Relaxed structures from a DFT study of H2 adsorbed on fluorinated α-Al2O3(0001), with 15.3 bridging F per nm²

They can include metastable forms and reference structures, such as a clean host or a free molecule. Learned potentials proposed many of the starting structures, and made any amorphous part.

A slab (Al42F42H2O42), relaxed in r2SCAN+rVV10 with the first 28 atoms held:
128
Lattice="12.5758 0 0 -6.2879 10.891 0 0 0 23" pbc="T T F"
F 10.91 0.639 5
F 1.387 1.123 5.001
F 3.873 1.349 5.001
F 6.419 2.195 5.001
F 9.472 2.679 5
F -0.618 2.905 5
F 1.928 3.751 5
F 4.981 4.235 5
F 7.466 4.461 5
F -2.563 5.307 5
F 0.489 5.791 5
F 2.975 6.017 5
F 5.521 6.863 5
F -4.002 7.347 5
F -1.516 7.573 5
F 1.03 8.419 5.001
F 4.082 8.903 5
F 6.568 9.129 5
F -3.462 9.975 5
F -0.409 10.459 5
F 2.077 10.684 5
Al 5.391 1.038 5.824
Al 0.899 2.593 5.824
Al 8.984 4.149 5.824
Al 4.492 5.705 5.824
Al 0.001 7.261 5.824
Al -4.49 8.817 5.824
Al 3.594 10.373 5.824
Al 2.696 0.519 6.153
Al 10.78 2.075 6.152
Al 6.289 3.631 6.153
Al 1.797 5.186 6.152
Al -2.694 6.742 6.152
Al 5.391 8.298 6.152
Al 0.899 9.854 6.152
O 4.28 0.076 7.066
O 6.778 0.556 7.066
O 9.605 0.924 7.066
O -0.212 1.632 7.066
O 2.287 2.112 7.066
O 5.113 2.48 7.066
O 7.873 3.188 7.066
O 10.371 3.668 7.066
O 0.622 4.036 7.065
O 3.381 4.744 7.066
O 5.88 5.224 7.066
O 8.707 5.592 7.066
O -1.11 6.3 7.066
O 1.389 6.779 7.066
O 4.215 7.147 7.066
O 6.975 7.856 7.066
O -3.103 8.335 7.066
O -0.276 8.703 7.066
O 2.483 9.412 7.066
O 4.982 9.891 7.066
O -4.768 10.259 7.066
Al 0.001 0 7.881
Al 8.085 1.556 7.881
Al 3.594 3.112 7.881
Al -0.897 4.668 7.88
Al 7.187 6.224 7.881
Al 2.696 7.78 7.881
Al -1.796 9.335 7.881
Al 5.39 1.038 8.426
Al 0.899 2.593 8.425
Al 8.984 4.149 8.425
Al 4.492 5.705 8.425
Al 0.001 7.261 8.425
Al -4.491 8.817 8.425
Al 3.594 10.372 8.425
O 8.362 0.113 9.241
O 11.189 0.482 9.241
O 1.113 0.961 9.241
O 3.87 1.669 9.242
O 6.697 2.039 9.241
O 9.197 2.517 9.241
O -0.621 3.224 9.241
O 2.206 3.594 9.241
O 4.706 4.073 9.241
O 7.463 4.78 9.241
O -2.285 5.15 9.241
O 0.214 5.628 9.241
O 2.972 6.336 9.241
O 5.799 6.706 9.241
O 8.299 7.184 9.241
O -1.519 7.892 9.241
O 1.308 8.262 9.241
O 3.807 8.74 9.241
O 6.565 9.448 9.241
O -3.184 9.818 9.242
O -0.684 10.296 9.241
Al 2.696 0.519 10.163
Al 10.78 2.074 10.162
Al 6.289 3.631 10.162
Al 1.797 5.186 10.162
Al -2.694 6.742 10.162
Al 5.391 8.298 10.162
Al 0.899 9.854 10.162
Al 0.001 0 10.476
Al 8.085 1.556 10.476
Al 3.594 3.112 10.476
Al -0.898 4.667 10.475
Al 7.187 6.224 10.476
Al 2.696 7.78 10.476
Al -1.796 9.335 10.476
F 7.056 0.401 11.31
F 9.6 1.242 11.31
F -0.485 1.469 11.31
F 2.565 1.957 11.31
F 5.109 2.798 11.31
F 7.6 3.025 11.31
F -1.926 3.513 11.31
F 0.617 4.355 11.31
F 3.108 4.58 11.31
F 6.158 5.069 11.31
F 8.702 5.91 11.31
F -1.382 6.136 11.31
F 1.666 6.624 11.309
F 4.21 7.466 11.31
F 6.701 7.692 11.31
F -2.824 8.18 11.31
F -0.281 9.021 11.308
F 2.21 9.248 11.31
F 5.26 9.736 11.31
F -4.773 10.578 11.31
F -2.281 10.804 11.31
H 0.063 7.161 13.632
H 0.13 7.601 14.226

A slab (Al42F42H2O42), relaxed in r2SCAN+rVV10 with the first 28 atoms held:
128
Lattice="12.5758 0 0 -6.2879 10.891 0 0 0 23" pbc="T T F"
F 10.91 0.639 5
F 1.387 1.123 5.001
F 3.873 1.349 5.001
F 6.419 2.195 5.001
F 9.472 2.679 5
F -0.618 2.905 5
F 1.928 3.751 5
F 4.981 4.235 5
F 7.466 4.461 5
F -2.563 5.307 5
F 0.489 5.791 5
F 2.975 6.017 5
F 5.521 6.863 5
F -4.002 7.347 5
F -1.516 7.573 5
F 1.03 8.419 5.001
F 4.082 8.903 5
F 6.568 9.129 5
F -3.462 9.975 5
F -0.409 10.459 5
F 2.077 10.684 5
Al 5.391 1.038 5.824
Al 0.899 2.593 5.824
Al 8.984 4.149 5.824
Al 4.492 5.705 5.824
Al 0.001 7.261 5.824
Al -4.49 8.817 5.824
Al 3.594 10.373 5.824
Al 2.696 0.519 6.153
Al 10.78 2.075 6.152
Al 6.289 3.631 6.153
Al 1.797 5.186 6.152
Al -2.694 6.742 6.152
Al 5.391 8.298 6.152
Al 0.899 9.854 6.153
O 4.28 0.076 7.066
O 6.778 0.556 7.066
O 9.605 0.924 7.066
O -0.212 1.632 7.066
O 2.287 2.112 7.066
O 5.113 2.48 7.066
O 7.873 3.188 7.066
O 10.371 3.668 7.066
O 0.622 4.036 7.066
O 3.382 4.744 7.065
O 5.88 5.224 7.066
O 8.707 5.592 7.066
O -1.11 6.3 7.066
O 1.389 6.78 7.066
O 4.215 7.147 7.066
O 6.975 7.856 7.066
O -3.103 8.335 7.066
O -0.276 8.704 7.066
O 2.483 9.412 7.066
O 4.982 9.891 7.066
O -4.768 10.259 7.066
Al 0.001 0 7.881
Al 8.085 1.556 7.881
Al 3.594 3.112 7.881
Al -0.897 4.668 7.881
Al 7.187 6.224 7.881
Al 2.696 7.779 7.881
Al -1.796 9.335 7.881
Al 5.391 1.038 8.426
Al 0.899 2.593 8.426
Al 8.984 4.149 8.426
Al 4.492 5.705 8.426
Al 0.001 7.261 8.426
Al -4.491 8.817 8.426
Al 3.594 10.372 8.426
O 8.362 0.113 9.242
O 11.188 0.482 9.242
O 1.112 0.961 9.242
O 3.87 1.668 9.242
O 6.697 2.038 9.242
O 9.197 2.517 9.242
O -0.621 3.224 9.242
O 2.206 3.594 9.242
O 4.706 4.073 9.242
O 7.463 4.78 9.242
O -2.286 5.15 9.242
O 0.214 5.629 9.241
O 2.972 6.336 9.241
O 5.799 6.706 9.242
O 8.299 7.185 9.242
O -1.519 7.892 9.242
O 1.307 8.262 9.242
O 3.807 8.74 9.242
O 6.565 9.448 9.242
O -3.184 9.818 9.242
O -0.684 10.296 9.242
Al 2.695 0.519 10.163
Al 10.78 2.075 10.163
Al 6.289 3.631 10.163
Al 1.797 5.186 10.162
Al -2.694 6.742 10.163
Al 5.39 8.298 10.163
Al 0.899 9.854 10.162
Al 0.001 0 10.477
Al 8.085 1.556 10.476
Al 3.594 3.112 10.476
Al -0.897 4.668 10.476
Al 7.187 6.224 10.476
Al 2.695 7.779 10.477
Al -1.796 9.336 10.475
F 7.056 0.401 11.31
F 9.6 1.243 11.311
F -0.485 1.469 11.311
F 2.565 1.957 11.311
F 5.109 2.798 11.311
F 7.599 3.025 11.311
F -1.926 3.513 11.311
F 0.617 4.354 11.31
F 3.108 4.58 11.31
F 6.158 5.069 11.311
F 8.702 5.91 11.311
F -1.383 6.137 11.311
F 1.666 6.624 11.308
F 4.21 7.466 11.311
F 6.701 7.692 11.311
F -2.824 8.181 11.311
F -0.282 9.022 11.311
F 2.209 9.249 11.31
F 5.26 9.736 11.311
F -4.773 10.578 11.311
F -2.282 10.804 11.311
H 0.718 8.077 13.723
H 1.163 7.837 14.266

A slab (Al42F42H2O42), relaxed in r2SCAN+rVV10 with the first 28 atoms held:
128
Lattice="12.5758 0 0 -6.2879 10.891 0 0 0 23" pbc="T T F"
F 10.91 0.639 5
F 1.387 1.123 5.001
F 3.873 1.349 5.001
F 6.419 2.195 5.001
F 9.472 2.679 5
F -0.618 2.905 5
F 1.928 3.751 5
F 4.981 4.235 5
F 7.466 4.461 5
F -2.563 5.307 5
F 0.489 5.791 5
F 2.975 6.017 5
F 5.521 6.863 5
F -4.002 7.347 5
F -1.516 7.573 5
F 1.03 8.419 5.001
F 4.082 8.903 5
F 6.568 9.129 5
F -3.462 9.975 5
F -0.409 10.459 5
F 2.077 10.684 5
Al 5.391 1.038 5.824
Al 0.899 2.593 5.824
Al 8.984 4.149 5.824
Al 4.492 5.705 5.824
Al 0.001 7.261 5.824
Al -4.49 8.817 5.824
Al 3.594 10.373 5.824
Al 2.696 0.519 6.153
Al 10.78 2.075 6.152
Al 6.289 3.631 6.153
Al 1.797 5.186 6.152
Al -2.694 6.742 6.152
Al 5.391 8.298 6.152
Al 0.899 9.854 6.153
O 4.28 0.076 7.066
O 6.778 0.556 7.066
O 9.605 0.924 7.066
O -0.212 1.632 7.066
O 2.287 2.112 7.066
O 5.114 2.48 7.066
O 7.873 3.188 7.066
O 10.371 3.668 7.066
O 0.622 4.036 7.066
O 3.382 4.744 7.066
O 5.88 5.224 7.066
O 8.707 5.592 7.065
O -1.11 6.3 7.066
O 1.389 6.78 7.066
O 4.215 7.148 7.066
O 6.975 7.856 7.065
O -3.103 8.336 7.066
O -0.276 8.703 7.066
O 2.483 9.412 7.066
O 4.982 9.892 7.066
O -4.768 10.259 7.066
Al 0.001 0 7.881
Al 8.085 1.556 7.881
Al 3.594 3.112 7.881
Al -0.897 4.668 7.881
Al 7.187 6.224 7.88
Al 2.696 7.78 7.881
Al -1.796 9.335 7.881
Al 5.39 1.037 8.426
Al 0.899 2.593 8.426
Al 8.983 4.149 8.425
Al 4.492 5.705 8.426
Al 0.001 7.261 8.426
Al -4.49 8.817 8.426
Al 3.594 10.373 8.426
O 8.362 0.113 9.242
O 11.189 0.482 9.242
O 1.113 0.961 9.242
O 3.87 1.669 9.241
O 6.697 2.038 9.242
O 9.197 2.517 9.242
O -0.621 3.224 9.242
O 2.206 3.595 9.242
O 4.706 4.073 9.242
O 7.463 4.78 9.242
O -2.286 5.15 9.241
O 0.214 5.629 9.242
O 2.972 6.336 9.242
O 5.799 6.706 9.242
O 8.299 7.184 9.241
O -1.519 7.892 9.242
O 1.308 8.262 9.242
O 3.808 8.741 9.242
O 6.565 9.448 9.242
O -3.184 9.818 9.242
O -0.684 10.296 9.242
Al 2.696 0.519 10.163
Al 10.78 2.075 10.163
Al 6.289 3.631 10.163
Al 1.797 5.187 10.163
Al -2.694 6.742 10.162
Al 5.391 8.298 10.163
Al 0.899 9.854 10.163
Al 0.001 0 10.476
Al 8.085 1.556 10.476
Al 3.594 3.112 10.476
Al -0.897 4.668 10.476
Al 7.187 6.223 10.475
Al 2.696 7.78 10.476
Al -1.796 9.336 10.477
F 7.056 0.401 11.311
F 9.6 1.243 11.311
F -0.485 1.469 11.311
F 2.565 1.957 11.311
F 5.108 2.799 11.311
F 7.599 3.024 11.311
F -1.926 3.513 11.31
F 0.617 4.354 11.311
F 3.108 4.58 11.311
F 6.158 5.069 11.31
F 8.701 5.91 11.31
F -1.384 6.136 11.31
F 1.667 6.625 11.311
F 4.21 7.466 11.311
F 6.702 7.692 11.311
F -2.826 8.18 11.309
F -0.281 9.022 11.311
F 2.21 9.248 11.311
F 5.261 9.736 11.311
F -4.772 10.578 11.31
F -2.279 10.807 11.308
H -3.353 9.265 13.884
H -3.048 9.915 14.071

A slab (Al42F42H2O42), relaxed in r2SCAN+rVV10 with the first 28 atoms held:
128
Lattice="12.5758 0 0 -6.2879 10.891 0 0 0 23" pbc="T T F"
F 10.91 0.639 5
F 1.387 1.123 5.001
F 3.873 1.349 5.001
F 6.419 2.195 5.001
F 9.472 2.679 5
F -0.618 2.905 5
F 1.928 3.751 5
F 4.981 4.235 5
F 7.466 4.461 5
F -2.563 5.307 5
F 0.489 5.791 5
F 2.975 6.017 5
F 5.521 6.863 5
F -4.002 7.347 5
F -1.516 7.573 5
F 1.03 8.419 5.001
F 4.082 8.903 5
F 6.568 9.129 5
F -3.462 9.975 5
F -0.409 10.459 5
F 2.077 10.684 5
Al 5.391 1.038 5.824
Al 0.899 2.593 5.824
Al 8.984 4.149 5.824
Al 4.492 5.705 5.824
Al 0.001 7.261 5.824
Al -4.49 8.817 5.824
Al 3.594 10.373 5.824
Al 2.696 0.519 6.153
Al 10.78 2.075 6.152
Al 6.289 3.631 6.152
Al 1.797 5.186 6.152
Al -2.694 6.742 6.152
Al 5.39 8.298 6.152
Al 0.899 9.854 6.152
O 4.28 0.076 7.066
O 6.778 0.556 7.066
O 9.605 0.924 7.066
O -0.212 1.632 7.066
O 2.287 2.112 7.066
O 5.114 2.48 7.066
O 7.873 3.188 7.066
O 10.371 3.668 7.065
O 0.622 4.036 7.065
O 3.381 4.744 7.066
O 5.88 5.224 7.066
O 8.706 5.592 7.065
O -1.11 6.3 7.066
O 1.389 6.78 7.066
O 4.215 7.147 7.065
O 6.975 7.856 7.065
O -3.103 8.335 7.065
O -0.276 8.703 7.066
O 2.483 9.412 7.066
O 4.982 9.892 7.066
O -4.768 10.259 7.066
Al 0.001 0 7.882
Al 8.085 1.556 7.881
Al 3.594 3.112 7.881
Al -0.897 4.668 7.88
Al 7.187 6.224 7.88
Al 2.696 7.78 7.88
Al -1.796 9.335 7.881
Al 5.391 1.037 8.426
Al 0.899 2.593 8.426
Al 8.983 4.149 8.425
Al 4.492 5.705 8.425
Al 0.001 7.261 8.425
Al -4.491 8.817 8.425
Al 3.594 10.373 8.426
O 8.362 0.113 9.242
O 11.188 0.482 9.242
O 1.112 0.961 9.242
O 3.87 1.669 9.242
O 6.697 2.038 9.242
O 9.197 2.517 9.241
O -0.621 3.225 9.241
O 2.206 3.594 9.242
O 4.706 4.073 9.242
O 7.463 4.78 9.242
O -2.286 5.15 9.241
O 0.214 5.629 9.242
O 2.972 6.336 9.241
O 5.799 6.706 9.241
O 8.299 7.185 9.242
O -1.519 7.892 9.242
O 1.307 8.262 9.242
O 3.807 8.74 9.241
O 6.565 9.448 9.242
O -3.183 9.818 9.241
O -0.684 10.296 9.242
Al 2.696 0.518 10.162
Al 10.78 2.075 10.161
Al 6.289 3.631 10.163
Al 1.797 5.186 10.163
Al -2.694 6.742 10.162
Al 5.39 8.298 10.162
Al 0.899 9.854 10.163
Al 0.001 0 10.479
Al 8.085 1.556 10.476
Al 3.594 3.112 10.476
Al -0.898 4.668 10.475
Al 7.187 6.224 10.476
Al 2.696 7.779 10.476
Al -1.795 9.335 10.476
F 7.057 0.401 11.311
F 9.6 1.243 11.31
F -0.484 1.472 11.309
F 2.565 1.957 11.31
F 5.108 2.799 11.31
F 7.6 3.025 11.31
F -1.926 3.513 11.31
F 0.617 4.354 11.31
F 3.108 4.58 11.311
F 6.158 5.069 11.31
F 8.701 5.911 11.31
F -1.383 6.136 11.31
F 1.667 6.624 11.31
F 4.21 7.465 11.31
F 6.701 7.692 11.31
F -2.824 8.181 11.31
F -0.281 9.022 11.31
F 2.21 9.248 11.31
F 5.258 9.735 11.308
F -4.771 10.575 11.309
F -2.281 10.804 11.31
H -0.159 0.392 13.956
H 6.322 10.566 13.972
